Relaxed crystal structures

Fe31Ga (Fm-3m), relaxed in r2SCAN:
{"group": "Fm-3m", "cell": {"a": 11.464}, "sites": [["Fe", "4a", 0, 0, 0], ["Fe", "8c", 0.25, 0.25, 0.25], ["Fe", "24d", 0, 0.25, 0.25], ["Fe", "24e", 0.2504, 0, 0], ["Fe", "32f", 0.1246, 0.1246, 0.1246], ["Fe", "32f", 0.3736, 0.3736, 0.3736], ["Ga", "4b", 0.5, 0.5, 0.5]]}

CaFe31 (Fm-3m), relaxed in r2SCAN:
{"group": "Fm-3m", "cell": {"a": 11.593}, "sites": [["Ca", "4a", 0, 0, 0], ["Fe", "4b", 0.5, 0.5, 0.5], ["Fe", "8c", 0.25, 0.25, 0.25], ["Fe", "24d", 0, 0.25, 0.25], ["Fe", "24e", 0.2539, 0, 0], ["Fe", "32f", 0.1311, 0.1311, 0.1311], ["Fe", "32f", 0.3756, 0.3756, 0.3756]]}

BaFe31 (Fm-3m), relaxed in r2SCAN:
{"group": "Fm-3m", "cell": {"a": 11.617}, "sites": [["Ba", "4a", 0, 0, 0], ["Fe", "4b", 0.5, 0.5, 0.5], ["Fe", "8c", 0.25, 0.25, 0.25], ["Fe", "24d", 0, 0.25, 0.25], ["Fe", "24e", 0.2553, 0, 0], ["Fe", "32f", 0.1323, 0.1323, 0.1323], ["Fe", "32f", 0.3762, 0.3762, 0.3762]]}

Fe31P (Fm-3m), relaxed in r2SCAN:
{"group": "Fm-3m", "cell": {"a": 11.42}, "sites": [["Fe", "4a", 0, 0, 0], ["Fe", "8c", 0.25, 0.25, 0.25], ["Fe", "24d", 0, 0.25, 0.25], ["Fe", "24e", 0.2504, 0, 0], ["Fe", "32f", 0.1247, 0.1247, 0.1247], ["Fe", "32f", 0.3756, 0.3756, 0.3756], ["P", "4b", 0.5, 0.5, 0.5]]}

Fe31Cu (Fm-3m), relaxed in r2SCAN:
{"group": "Fm-3m", "cell": {"a": 11.455}, "sites": [["Fe", "4a", 0, 0, 0], ["Fe", "8c", 0.25, 0.25, 0.25], ["Fe", "24d", 0, 0.25, 0.25], ["Fe", "24e", 0.2495, 0, 0], ["Fe", "32f", 0.1249, 0.1249, 0.1249], ["Fe", "32f", 0.3738, 0.3738, 0.3738], ["Cu", "4b", 0.5, 0.5, 0.5]]}

Fe31Si (Fm-3m), relaxed in r2SCAN:
{"group": "Fm-3m", "cell": {"a": 11.425}, "sites": [["Fe", "4a", 0, 0, 0], ["Fe", "8c", 0.25, 0.25, 0.25], ["Fe", "24d", 0, 0.25, 0.25], ["Fe", "24e", 0.252, 0, 0], ["Fe", "32f", 0.1245, 0.1245, 0.1245], ["Fe", "32f", 0.375, 0.375, 0.375], ["Si", "4b", 0.5, 0.5, 0.5]]}

SrFe31 (Fm-3m), relaxed in r2SCAN:
{"group": "Fm-3m", "cell": {"a": 11.614}, "sites": [["Sr", "4a", 0, 0, 0], ["Fe", "4b", 0.5, 0.5, 0.5], ["Fe", "8c", 0.25, 0.25, 0.25], ["Fe", "24d", 0, 0.25, 0.25], ["Fe", "24e", 0.254, 0, 0], ["Fe", "32f", 0.1324, 0.1324, 0.1324], ["Fe", "32f", 0.3762, 0.3762, 0.3762]]}

Fe31Ge (Fm-3m), relaxed in r2SCAN:
{"group": "Fm-3m", "cell": {"a": 11.458}, "sites": [["Fe", "4a", 0, 0, 0], ["Fe", "8c", 0.25, 0.25, 0.25], ["Fe", "24d", 0, 0.25, 0.25], ["Fe", "24e", 0.2505, 0, 0], ["Fe", "32f", 0.1245, 0.1245, 0.1245], ["Fe", "32f", 0.3737, 0.3737, 0.3737], ["Ge", "4b", 0.5, 0.5, 0.5]]}
